Relaxed structures: Ta3Lu on amorphous SiO2

The learned potential PET-MAD made the oxide and the electrode by melting and quenching. DFT then relaxed the atoms toward forces of 0.1 eV/Å.

A periodic stack of oxide and electrode (Lu15O68Si34Ta43), relaxed in r2SCAN:
160
Lattice="10.5 0 0 0 10.5 0 0 0 26.2417" pbc="T T T"
O 5.113 0.015 0.079
O 4.195 2.428 0.104
O 1.921 6.104 0.087
O 8.525 3.615 0.205
Si 2.362 7.676 0.196
O 3.964 8.041 0.18
O 6.602 8.374 0.359
O 8.964 9.696 0.478
Si 2.789 2.939 0.7
Si 5.144 9.024 0.728
O 6.75 1.826 1.061
O 8.944 7.22 1.135
Si 8.02 8.569 1.145
Si 8.121 2.626 1.472
O 1.753 8.508 1.451
O 2.079 1.778 1.57
O 3.097 4.196 1.658
O 9.226 1.51 1.948
O 5.037 9.169 2.339
Si 9.067 6.391 2.517
O 9.904 4.969 2.57
O 7.621 9.013 2.659
O 7.768 3.504 2.775
O 5.232 3.47 2.97
O 7.555 6.242 3.034
Si 1.635 9.135 2.973
O 0.098 9.78 3.029
Si 3.741 4.041 3.12
Si 2.081 1.557 3.189
Si 9.857 0.741 3.269
O 2.524 10.484 3.339
Si 6.19 8.986 3.476
O 3.889 5.535 3.746
O 9.99 7.006 3.739
O 0.573 1.714 3.798
O 2.958 2.766 3.856
Si 6.573 3.581 3.851
O 2.265 7.93 3.909
Si 10.445 5.435 4.101
O 1.533 5.372 4.176
O 5.882 7.628 4.291
O 8.742 0.672 4.438
Si 2.71 6.447 4.474
O 6.237 10.221 4.521
Si 6.982 6.43 4.569
O 6.7 2.309 4.819
O 6.416 4.893 4.811
Si 7.275 0.839 5.124
O 9.793 4.752 5.391
O 8.005 6.904 5.665
O 3.128 6.435 6.013
Lu 10.467 3.102 6.649
O 7.215 0.636 6.717
Lu 4.225 4.523 6.92
Lu 9.122 6.289 7.355
Lu 5.556 9.986 7.601
Ta 2.475 1.229 7.948
Si 6.004 6.864 7.907
Lu 3.15 7.479 7.905
Ta 7.577 1.803 8.519
Ta 6.893 4.506 8.801
Ta 0.996 9.264 8.762
Ta 10.398 1.223 8.869
Ta 1.908 3.796 9.032
Ta 4.505 2.304 9.305
Ta 8.633 9.345 9.443
Ta 9.508 3.881 9.536
Ta 4.484 5.533 9.716
Ta 1.034 6.422 10.007
Ta 5.867 8.023 10.217
Ta 3.462 9.825 10.173
Ta 6.274 0.276 10.416
Ta 1.726 1.518 10.841
Lu 8.495 6.335 10.856
Ta 8.805 1.334 11.062
Ta 6.42 3.23 11.19
Ta 0.246 9.254 11.219
Ta 3.441 4.093 11.642
Ta 3.157 7.307 11.629
Ta 0.509 3.982 11.919
Ta 4.338 1.36 12.053
Ta 7.978 9.077 12.104
Ta 5.124 9.235 12.62
Lu 5.8 6.151 12.756
Ta 2.231 9.943 13.049
Lu 0.508 6.802 13.114
Ta 10.369 1.435 13.153
Ta 6.992 1.042 13.267
Ta 8.355 3.709 13.261
Ta 2.414 2.445 13.635
Ta 5.275 3.33 13.914
Ta 3.064 5.248 14.114
Ta 9.612 9.473 14.384
Ta 4.242 0.406 14.829
Ta 3.915 7.928 14.765
Lu 8.318 6.848 14.909
Ta 0.409 3.978 14.955
Ta 6.617 9.472 15.181
Ta 1.286 8.385 15.537
Ta 1.305 0.701 15.603
Ta 8.844 1.424 15.579
Ta 6.24 1.92 15.978
Ta 8.321 4.042 16.014
Lu 5.451 5.528 16.24
Ta 2.389 6.14 16.435
Lu 3.258 2.997 16.596
Ta 0.129 2.609 17.244
Lu 3.34 9.518 17.405
Lu 9.852 9.783 17.437
Lu 10.181 5.687 17.578
Lu 7.946 2.421 18.42
O 3.534 9.974 19.839
O 3.52 2.338 20.031
O 4.882 4.834 20.055
O 5.18 7.595 20.231
O 7.978 0.733 20.265
O 10.045 9.439 20.414
O 6.003 2.528 20.597
Si 3.124 0.903 20.679
Si 4.585 3.38 20.736
Si 4.679 9.075 20.687
O 5.784 10.266 20.742
O 1.538 0.769 20.895
Si 5.12 6.142 21.027
Si 6.593 1.117 21.097
Si 8.745 10.111 21.202
Si 0.542 10.198 21.545
O 7.706 9.091 21.909
O 6.425 5.765 21.976
O 3.827 6.194 22.018
O 3.91 0.888 22.129
O 4.066 8.861 22.17
O 9.737 0.399 22.252
O 4.074 3.656 22.265
O 7.176 1.341 22.575
O 1.258 9.247 22.624
Si 3.763 5.018 23.147
Si 4.225 10.139 23.166
Si 7.045 8.959 23.427
Si 6.444 5.955 23.637
O 6.36 7.559 23.728
O 5.772 9.995 23.674
O 8.432 3.301 23.819
O 2.344 5.067 23.902
Si 7.567 1.956 24.027
O 5.048 5.261 24.141
Si 1.573 9.505 24.21
O 8.378 9.107 24.312
O 3.04 10.239 24.263
O 7.698 5.525 24.579
O 6.155 2.076 24.799
O 8.544 1.067 24.937
O 0.316 10.279 24.869
Si 8.788 4.367 25.012
O 10.314 4.96 24.952
O 1.741 8.143 25.01
Si 9.232 10.155 25.207
Si 1.429 4.955 25.265
O 1.771 3.472 25.818
Si 5.558 1.579 26.237

A periodic stack of oxide and electrode (Lu15O68Si34Ta43), relaxed in r2SCAN:
160
Lattice="10.5 0 0 0 10.5 0 0 0 27.0549" pbc="T T T"
O 2.758 5.679 0.106
O 5.002 10.393 0.102
O 4.119 3.462 0.776
O 6.616 8.511 0.875
Si 8.008 7.731 1.006
O 0.827 7.342 1.113
O 9.188 8.824 1.138
Si 1.83 6.104 1.373
Si 5.547 9.604 1.384
O 0.937 4.782 1.671
O 0.993 9.914 1.669
O 3.063 1.185 1.805
Si 0.106 8.589 1.865
O 4.296 8.74 1.972
O 0.669 2.047 2.218
Si 3.775 2.623 2.151
O 7.918 6.761 2.317
O 6.232 0.213 2.364
Si 1.607 0.715 2.374
O 2.76 6.622 2.614
Si 1.096 3.546 2.707
O 5.35 6.416 2.888
O 2.694 3.47 3.026
Si 4.094 7.46 2.967
O 4.999 2.313 3.157
O 10.238 8.319 3.417
Si 6.789 6.913 3.479
Si 5.972 1.115 3.692
O 6.55 8.507 3.798
O 1.776 0.252 3.934
O 0.193 3.895 3.95
O 7.213 1.887 4.401
O 4.076 8.136 4.462
O 5.35 0.069 4.82
O 7.167 6.282 4.91
Si 5.439 8.932 4.942
O 10.192 6.266 5
Si 10.041 7.879 4.96
Si 10.054 4.649 5.202
O 8.582 3.986 5.381
Si 1.59 10.287 5.454
O 0.753 8.813 5.661
Si 7.694 2.677 5.764
O 8.673 8.236 5.761
Si 7.408 7.171 6.334
O 6.023 8.246 6.322
O 2.94 9.957 6.305
O 0.978 0.961 6.37
O 0.49 4.267 6.446
O 6.397 3.108 6.691
O 8.482 1.656 6.774
Lu 3.157 1.37 7.486
Lu 1.937 8.465 7.669
Lu 10.233 1.151 8.094
Ta 5.262 4.178 8.132
Si 0.106 4.317 8.079
Ta 2.805 5.348 8.143
Lu 7.01 1.724 8.439
Ta 5.073 6.896 8.427
Ta 8.048 5.751 8.653
Ta 8.716 8.156 8.809
Ta 1.752 3.121 9.719
Ta 0.694 6.223 9.692
Ta 9.183 3.634 10.109
Ta 5.362 10.087 10.076
Ta 4.522 2.42 10.207
Ta 3.076 8 10.193
Ta 2.506 0.359 10.262
Ta 0.264 8.966 10.481
Ta 6.422 7.482 10.607
Ta 6.593 4.531 10.693
Ta 8.272 9.945 10.654
Lu 3.671 5.298 11.052
Ta 10.455 1.556 11.328
Ta 8.94 6.445 11.494
Ta 7.048 1.626 11.562
Ta 0.508 4.375 12.044
Ta 1.231 7.053 12.314
Ta 2.635 2.466 12.377
Ta 4.5 0.438 12.561
Ta 1.519 10.087 12.846
Ta 5.329 3.51 13.018
Lu 4.083 7.966 12.993
Ta 6.848 9.206 12.993
Ta 8.255 3.648 13.13
Ta 6.554 6.081 13.178
Ta 9.055 0.618 13.431
Ta 9.607 8.4 13.669
Ta 2.446 5.039 13.967
Ta 6.432 1.337 14.454
Ta 9.985 5.712 14.502
Lu 0.567 2.747 14.571
Ta 3.143 0.374 14.936
Ta 1.763 7.787 14.905
Ta 3.951 3.23 15.428
Ta 4.621 6.093 15.386
Ta 7.537 7.007 15.438
Ta 5.242 9.01 15.447
Ta 0.407 10.347 15.491
Ta 6.652 4.04 15.575
Ta 7.915 9.694 15.649
Lu 8.668 1.855 16.453
Ta 1.742 5.461 16.606
Lu 10.079 7.828 16.916
Lu 5.102 1.023 17.235
Lu 1.815 2.268 17.446
Lu 2.835 9.053 17.425
Lu 9.208 4.834 17.494
Lu 6.239 7.676 17.862
Lu 4.498 4.556 18.002
O 3.171 0.438 18.594
Si 1.567 4.975 18.99
O 1.664 2.361 19.54
O 8.948 4.654 19.523
Si 2.639 1.178 19.971
O 1.374 5.318 20.645
O 3.964 1.825 20.653
O 1.467 7.951 20.735
O 6.392 0.584 20.765
Si 8.563 5.41 20.848
O 6.908 5.843 20.814
O 1.918 0.079 20.913
O 6.008 3.306 21.117
O 9.622 6.6 21.18
Si 5.408 1.832 21.31
Si 0.752 6.61 21.388
Si 1.673 9.238 21.735
Si 6.616 4.603 21.894
O 8.226 4.427 22.166
Si 6.339 10.412 22.282
O 5.56 8.989 22.35
O 0.263 9.264 22.579
O 2.948 8.979 22.714
O 5.396 1.181 22.818
O 0.962 6.847 23.027
O 5.606 4.865 23.111
O 7.725 10.368 23.103
Si 4.355 8.613 23.412
O 4.358 7.052 23.844
Si 0.165 8.105 23.757
O 1.442 1.199 24.14
O 9.266 7.418 24.205
Si 5.325 5.853 24.373
O 6.757 6.527 24.716
O 4.658 9.496 24.72
Si 7.877 10.457 24.735
O 0.699 9.065 25.001
Si 0.504 0.207 25.128
O 9.384 0.485 25.072
Si 7.999 7.422 25.224
O 6.599 0.805 25.293
O 7.616 8.986 25.347
O 3.906 1.385 25.381
Si 2.338 1.769 25.442
Si 5.066 0.286 25.613
O 4.64 4.963 25.558
O 2.426 3.366 25.802
O 1.33 0.859 26.425
Si 3.502 4.349 26.578
O 8.315 6.876 26.715

A periodic stack of oxide and electrode (Lu15O68Si34Ta43), relaxed in r2SCAN:
160
Lattice="10.5 0 0 0 10.5 0 0 0 27.3" pbc="T T T"
O 3.622 7.196 0
O 0.278 10.261 0.122
Si 3.049 5.712 0.206
O 0.726 2.291 0.627
O 1.47 5.85 0.621
Si 0.495 7.136 0.84
Si 1.65 9.799 0.873
O 3.866 4.845 1.324
O 6.395 8.986 1.253
Si 3.878 3.216 1.462
O 1.404 8.327 1.452
O 9.789 6.967 1.894
O 1.848 0.384 2.058
Si 1.283 1.919 2.104
O 5.176 2.525 2.13
O 2.58 2.842 2.373
O 7.083 0.624 2.584
Si 6.818 9.505 2.728
O 0.054 2.134 3.142
Si 6.212 1.869 3.188
O 8.166 8.689 3.193
Si 9.308 7.53 3.337
O 7.074 3.122 3.765
O 5.561 9.293 3.765
O 8.749 6.2 4.071
O 0.096 8.018 4.242
O 5.514 1.218 4.503
Si 10.269 2.504 4.707
O 4.245 4.967 4.705
O 3.228 0.121 4.781
O 10.409 4.134 4.818
Si 4.848 10.273 4.881
Si 9.371 5.307 5.264
O 0.948 1.649 5.435
O 8.777 2.182 5.353
Si 7.451 3.222 5.355
O 2.129 6.639 5.436
O 3.419 2.606 5.636
Si 0.762 7.503 5.647
Si 2.51 1.27 5.721
Si 3.626 6.085 5.767
Si 4.455 3.8 5.856
O 8.093 4.598 5.945
O 4.583 7.349 5.902
O 5.979 3.269 6.115
O 10.162 6.365 6.23
O 5.138 9.809 6.423
O 0.729 8.581 6.84
O 3.786 4.867 7
O 2.508 0.749 7.233
Si 4.926 8.201 7.336
Lu 0.882 10.35 8.311
Lu 4.253 0.299 8.447
Lu 9.962 7.412 8.351
Ta 8.077 5.059 9.293
Lu 3.452 4.568 9.366
Ta 6.032 7.092 9.381
Ta 3.325 7.875 9.367
Ta 7.686 10.151 9.454
Ta 6.395 2.151 9.994
Ta 0.065 5.047 10.129
Ta 8.9 2.502 10.53
Ta 1.253 2.179 10.712
Ta 8.451 7.686 10.787
Ta 5.296 9.307 10.831
Ta 2.486 9.88 10.955
Ta 10.05 10.299 11.036
Ta 6.192 4.851 11.05
Ta 0.814 7.636 11.301
Ta 4.229 1.563 11.414
Ta 7.397 0.033 12.086
Ta 1.431 4.456 12.224
Lu 3.578 6.994 12.335
Ta 6.45 7.278 12.481
Ta 4.22 3.974 12.617
Lu 8.808 5.227 12.725
Ta 6.734 2.636 12.792
Ta 9.605 1.852 13.101
Ta 1.723 9.324 13.625
Ta 4.644 10.109 13.609
Lu 2.143 1.768 13.693
Lu 9.268 8.75 13.678
Ta 0.899 6.637 14.11
Ta 5.88 5.341 14.732
Ta 0.183 3.925 14.829
Ta 2.955 4.752 14.769
Ta 7.414 0.533 14.919
Ta 6.518 8.271 14.869
Ta 8.041 3.283 15.181
Lu 5 2.421 15.544
Lu 3.567 7.604 15.589
Ta 10.189 0.894 15.69
Ta 8.835 6.201 15.785
Ta 0.542 8.574 16.248
Ta 2.589 0.089 16.345
Ta 5.253 10.02 16.602
Ta 8.345 8.983 16.679
Ta 1.918 2.805 16.795
Ta 1.216 5.834 16.919
Ta 6.231 7.019 17.216
Ta 6.903 4.495 17.322
Ta 4.004 4.786 17.279
Ta 9.739 3.664 17.498
Lu 7.469 1.373 17.801
Ta 3.957 1.834 18.337
Lu 0.474 0.639 18.608
Lu 2.437 8.33 18.612
Lu 9.354 6.569 18.673
Lu 1.592 4.234 19.405
Si 8.74 3.14 19.636
O 4.674 2.179 20.141
O 7.32 2.21 20.132
O 1.028 9.529 20.173
Si 5.987 1.885 21.021
O 9.625 2.905 21.076
O 5.945 0.294 21.427
O 0.416 7.369 21.618
Si 0.632 9.018 21.649
O 0.997 4.817 21.722
Si 10.36 3.65 22.244
O 9.724 9.602 22.247
O 6.032 2.713 22.449
Si 1.235 6.284 22.509
O 2.758 6.852 22.673
O 1.859 9.274 22.716
O 4.527 8.924 22.796
Si 5.734 10.019 22.829
O 0.709 2.552 23.071
O 9.335 4.435 23.225
O 7.152 9.277 23.151
Si 3.085 8.361 23.284
Si 8.731 9.412 23.522
O 5.37 0.674 23.942
Si 5.918 2.226 23.993
O 0.654 6.073 24.005
O 9.193 8.102 24.352
O 8.896 0.154 24.535
Si 1.107 2.624 24.633
Si 10.006 5.055 24.576
O 2.68 2.829 24.725
O 7.337 2.169 24.768
O 5.099 3.256 24.931
O 3.038 8.299 24.901
O 0.271 3.845 25.33
O 0.787 1.285 25.439
O 8.933 5.803 25.499
Si 8.04 1.001 25.611
Si 3.74 3.417 25.774
Si 9.029 7.404 25.8
O 3.291 4.942 26.092
O 5.246 8.833 26.166
Si 3.686 8.516 26.369
O 7.09 0.047 26.493
O 7.713 7.953 26.541
O 9.024 1.677 26.69
O 10.353 7.57 26.717
Si 0.058 1.266 26.875
Si 6.624 9.078 26.957
O 3.789 2.654 27.22
O 2.913 9.716 27.153

A periodic stack of oxide and electrode (Lu15O68Si34Ta43), relaxed in r2SCAN:
160
Lattice="10.5 0 0 0 10.5 0 0 0 26.5889" pbc="T T T"
Si 2.444 2.414 0.207
O 4.364 8.803 0.317
Si 8.396 4.168 0.398
O 7.082 5.106 0.454
O 1.032 2.863 0.88
Si 5.571 5.48 0.899
O 9.717 4.851 1.034
O 9.273 9.02 1.099
O 3.565 2.217 1.328
O 8.171 2.813 1.257
O 1.762 5.307 1.527
Si 0.568 4.21 1.647
O 5.53 6.87 1.745
Si 4.463 8.088 1.78
O 5.043 4.307 1.871
O 5.97 1.83 2.206
O 3.015 7.537 2.209
Si 4.673 2.807 2.328
O 0.397 7.332 2.442
Si 10.133 8.744 2.426
Si 7.463 2.29 2.595
Si 1.812 6.555 2.566
O 0.747 9.901 2.585
O 4.902 9.178 2.889
O 0.353 3.939 3.242
O 8.397 1.147 3.293
O 2.116 1.396 3.59
O 7.259 3.474 3.727
O 9.086 8.817 3.672
Si 1.314 0.051 3.945
O 4.183 2.858 3.875
O 1.937 5.886 4.047
O 8.422 6.245 3.982
Si 5.43 9.319 4.394
Si 8.194 7.788 4.515
Si 1.082 4.591 4.556
O 6.679 8.296 4.635
O 5.892 0.36 4.654
Si 2.946 2.228 4.718
Si 9.121 1.111 4.757
O 2.169 9.557 4.848
O 0.052 0.489 4.853
O 9.113 2.632 5.319
Si 7.668 3.354 5.278
O 2.019 3.47 5.252
Si 8.963 5.811 5.493
O 10.415 5.14 5.562
O 4.431 9.021 5.63
O 8.184 0.321 5.849
O 3.346 1.173 5.898
O 8.778 7.362 6.031
Si 6.592 0.764 6.051
O 6.59 2.429 6.132
O 7.824 4.756 6.073
Si 3.02 9.951 6.268
O 6.262 10.313 7.3
Lu 5.384 8.189 7.63
Lu 8.431 10.227 8.249
Lu 6.367 3.767 8.279
Ta 3.108 1.68 8.685
Ta 3.17 4.327 8.933
Lu 2.511 9.021 8.922
Lu 10.144 3.904 9.286
Ta 5.463 0.422 9.357
Lu 8.15 7.065 9.63
Ta 4.997 5.943 10.015
Ta 1.805 6.258 9.969
Lu 0.291 0.688 10.276
Ta 7.745 1.824 10.372
Ta 5.416 8.488 10.638
Ta 4.92 2.95 10.728
Ta 7.679 4.486 11.034
Ta 3.139 0.418 11.134
Ta 1.903 3.039 11.13
Ta 0.09 8.289 11.059
Ta 8.065 9.73 11.116
Ta 2.731 8.183 11.879
Ta 3.245 5.175 12.097
Ta 0.202 5.713 12.147
Ta 5.667 0.163 12.204
Ta 9.801 2.758 12.21
Ta 5.892 4.943 12.911
Ta 6.842 2.457 13.035
Lu 8.168 7.394 13.035
Ta 1.278 1.005 13.29
Ta 3.921 2.327 13.266
Ta 8.641 4.474 13.78
Lu 5.155 7.765 13.755
Ta 0.357 8.721 13.861
Lu 8.621 0.313 13.998
Ta 1.33 3.846 14.028
Ta 2.192 6.682 14.266
Ta 3.046 9.668 14.491
Ta 4.049 4.754 14.876
Ta 5.486 0.443 15.094
Ta 10.129 6.003 15.405
Ta 6.073 2.938 15.684
Ta 2.986 2.138 15.807
Ta 0.738 0.192 15.955
Lu 6.915 5.917 15.972
Lu 9.812 2.952 16.269
Ta 9.029 8.666 16.316
Ta 3.972 7.079 16.489
Ta 1.237 8.029 16.64
Ta 1.87 4.893 16.652
Ta 5.982 8.899 16.761
Ta 7.734 0.333 16.988
Ta 3.197 9.934 17.351
Ta 4.357 4.144 17.526
Ta 5.122 1.397 17.765
Lu 9.414 6.405 18.312
Ta 2.531 1.847 18.498
Lu 0.232 9.979 18.786
Lu 5.574 6.796 19.001
O 7.526 5.707 19.35
Si 4.728 3.913 19.915
O 2.314 1.728 20.526
O 8.858 3.712 20.477
Si 7.488 4.613 20.558
O 6.197 3.67 20.7
O 3.608 3.994 21.134
O 0.713 9.498 21.218
O 0.853 3.721 21.328
O 10.005 1.394 21.391
Si 2.36 3.032 21.459
Si 9.901 3.043 21.511
O 9.477 7.25 21.619
O 7.473 5.542 21.916
Si 0.001 8.344 22.218
Si 0.137 0.22 22.285
Si 8.398 6.576 22.691
O 9.316 3.274 23.001
O 9.676 9.569 22.972
O 2.502 2.792 23.079
O 1.019 7.584 23.217
O 7.581 7.815 23.327
O 1.057 0.71 23.517
O 9.227 5.799 23.838
O 3.235 5.164 23.884
Si 2.309 3.879 24.234
Si 9.653 4.277 24.215
O 0.74 4.233 24.487
O 4.148 7.533 24.502
O 5.75 9.565 24.496
Si 7.141 8.669 24.618
Si 1.235 7.809 24.825
Si 1.352 0.186 25.042
O 2.018 9.222 24.958
Si 3.526 6.172 25.099
O 8.226 9.59 25.322
O 8.761 3.79 25.464
O 10.297 7.971 25.545
Si 5.036 8.456 25.476
O 2.044 6.654 25.601
O 2.893 3.494 25.693
O 6.47 7.66 25.731
O 10.485 0.099 25.899
O 2.335 1.077 25.913
Si 9.568 9.297 26.13
O 4.517 5.645 26.26

A periodic stack of oxide and electrode (Lu15O68Si34Ta43), relaxed in r2SCAN:
160
Lattice="10.5 0 0 0 10.5 0 0 0 27.2546" pbc="T T T"
O 1.518 1.741 0.433
Si 0.822 6.04 0.459
Si 0.577 3.067 0.655
O 7.268 9.741 0.838
O 4.749 7.953 0.925
O 1.04 4.551 1.096
O 0.94 9.736 1.164
Si 5.594 5.063 1.38
O 6.873 6.138 1.526
O 0.486 7.151 1.597
O 10.016 2.637 1.811
O 4.189 5.697 1.917
Si 4.074 7.322 2.24
Si 1.091 8.523 2.252
Si 7.477 9.816 2.435
O 6.321 4.033 2.458
O 2.642 8.033 2.548
O 8.92 0.016 2.672
O 9.045 4.862 2.657
Si 7.481 5.187 2.732
O 6.228 0.137 3.039
Si 9.761 3.493 3.159
O 7.482 8.421 3.316
O 4.994 7.534 3.568
O 0.313 9.066 3.605
Si 9.975 10.487 3.917
O 0.633 1.118 3.992
O 0.661 3.695 3.964
O 8.698 2.79 4.146
O 7.175 5.941 4.111
Si 6.516 7.426 4.155
O 4.144 0.616 4.542
Si 5.737 0.435 4.554
Si 0.996 2.413 4.948
O 6.592 1.678 5.11
O 8.987 0.4 5.202
Si 8.183 1.861 5.383
O 2.533 2.292 5.437
O 6.002 9.725 5.566
Si 3.186 0.827 5.837
O 6.327 7.385 5.788
O 2.176 10.139 6.193
O 0.154 2.544 6.279
Lu 4.704 6.145 6.73
O 8.146 2.711 6.79
Si 5.998 8.735 6.876
O 4.042 1.194 7.193
O 7.568 8.911 7.521
Lu 1.805 8.615 7.619
Lu 10.155 3.879 7.78
Si 7.258 3.035 8.27
Lu 3.532 3.05 8.254
Ta 7.903 7.004 8.379
Ta 4.293 0.14 8.986
Ta 4.76 7.993 9.003
Ta 5.636 5.125 9.332
Ta 7.048 9.952 9.268
Ta 2.646 5.972 9.375
Ta 1.193 0.984 9.481
Ta 9.043 1.645 9.96
Ta 8.315 4.594 10.019
Ta 10.379 6.581 9.955
Ta 9.692 9.343 10.041
Ta 6.074 2.146 10.376
Ta 2.093 8.847 10.596
Ta 0.584 3.612 10.885
Ta 7.356 7.535 10.903
Ta 3.744 3.997 11.163
Ta 3.182 1.167 11.341
Ta 4.33 6.838 11.479
Ta 5.112 9.704 11.578
Ta 6.316 4.877 12.044
Ta 7.784 10.422 12.095
Ta 8.293 2.812 12.276
Ta 1.626 5.929 12.272
Lu 0.315 0.719 12.506
Ta 10.233 8.234 12.457
Ta 9.004 5.792 12.569
Ta 5.367 2.305 13.048
Ta 2.749 8.583 13.146
Ta 2.313 3.011 13.237
Lu 6.132 7.502 13.81
Ta 4.04 5.214 13.857
Ta 10.282 3.918 13.983
Ta 3.249 0.514 14.345
Ta 6.037 10.489 14.407
Ta 8.488 1.366 14.697
Ta 7.081 3.972 14.653
Ta 8.632 9.034 14.74
Ta 0.674 6.801 14.846
Ta 0.947 1.931 15.474
Ta 4.053 2.788 15.499
Ta 8.431 6.091 15.463
Ta 3.387 7.498 15.483
Lu 1.064 9.549 15.771
Ta 2.02 4.549 15.9
Ta 9.282 3.255 16.541
Lu 4.914 5.337 16.789
Lu 6.477 8.655 16.9
Lu 6.468 1.914 16.972
Ta 9.495 7.857 17.028
Si 10.399 5.475 17.104
Lu 9.319 0.36 17.545
Lu 2.481 1.956 17.992
Lu 1.914 7.103 18.068
Lu 7.91 5.161 18.394
Lu 0.354 4.326 19.556
O 1.525 2.462 20.037
O 6.619 5.5 20.013
O 1.544 6.207 20.012
O 8.945 4.541 20.409
Si 7.596 5.071 21.209
Si 1.421 1.744 21.501
O 2.402 0.419 21.587
O 10.406 1.018 21.614
Si 1.734 6.623 21.567
O 2.283 8.172 21.723
O 9.391 8.653 21.838
O 2.735 5.466 22.138
O 8.1 6.327 22.12
O 6.902 3.93 22.156
O 0.289 6.46 22.284
Si 9.817 10.151 22.39
Si 2.147 9.598 22.52
O 1.852 2.939 22.612
Si 9.366 7.188 22.613
O 4.385 3.524 23.045
O 8.433 0.085 23.072
Si 2.889 4.168 23.114
O 0.664 9.732 23.204
Si 5.987 3.316 23.334
O 6.411 1.742 23.573
O 3.081 9.72 23.826
Si 7.708 0.98 24.193
O 9.251 7.211 24.23
O 2.62 4.902 24.591
O 8.849 2.049 24.651
O 6.307 4.06 24.712
O 2.009 7.627 24.869
Si 2.439 9.188 25.227
O 7.408 0.08 25.514
Si 2.777 6.289 25.457
O 4.332 6.721 25.691
Si 8.961 6.839 25.782
O 1.313 10.159 25.88
O 7.786 5.733 25.977
Si 6.931 4.364 26.147
O 6.179 8.436 26.057
Si 9.133 2.282 26.223
O 3.64 9.195 26.292
O 10.365 3.296 26.461
O 10.232 6.187 26.538
O 8.689 8.299 26.452
Si 7.433 9.315 26.546
Si 4.732 8.042 26.569
O 7.8 3.094 26.74
O 9.695 0.866 26.908
O 2.255 6.222 26.987
O 5.629 4.524 27.127
Si 0.743 0.346 27.245
